Relaxed crystal structures

ZrSnO4 (Cmmm), relaxed in r2SCAN0:
{"group": "Cmmm", "cell": {"a": 6.744, "b": 6.814, "c": 3.201}, "sites": [["Zr", "2a", 0, 0, 0], ["Sn", "2c", 0.5, 0, 0.5], ["O", "4h", 0.197, 0, 0.5], ["O", "4i", 0, 0.3083, 0]]}

ZrSnO4 (P2/c), relaxed in r2SCAN0:
{"group": "P2/c", "cell": {"a": 4.843, "b": 5.69, "c": 5.211, "beta": 91.7}, "sites": [["Zr", "2f", 0.5, 0.6792, 0.25], ["Sn", "2e", 0, 0.1682, 0.25], ["O", "4g", 0.2719, 0.3923, 0.4157], ["O", "4g", 0.2249, 0.1051, 0.9296]]}
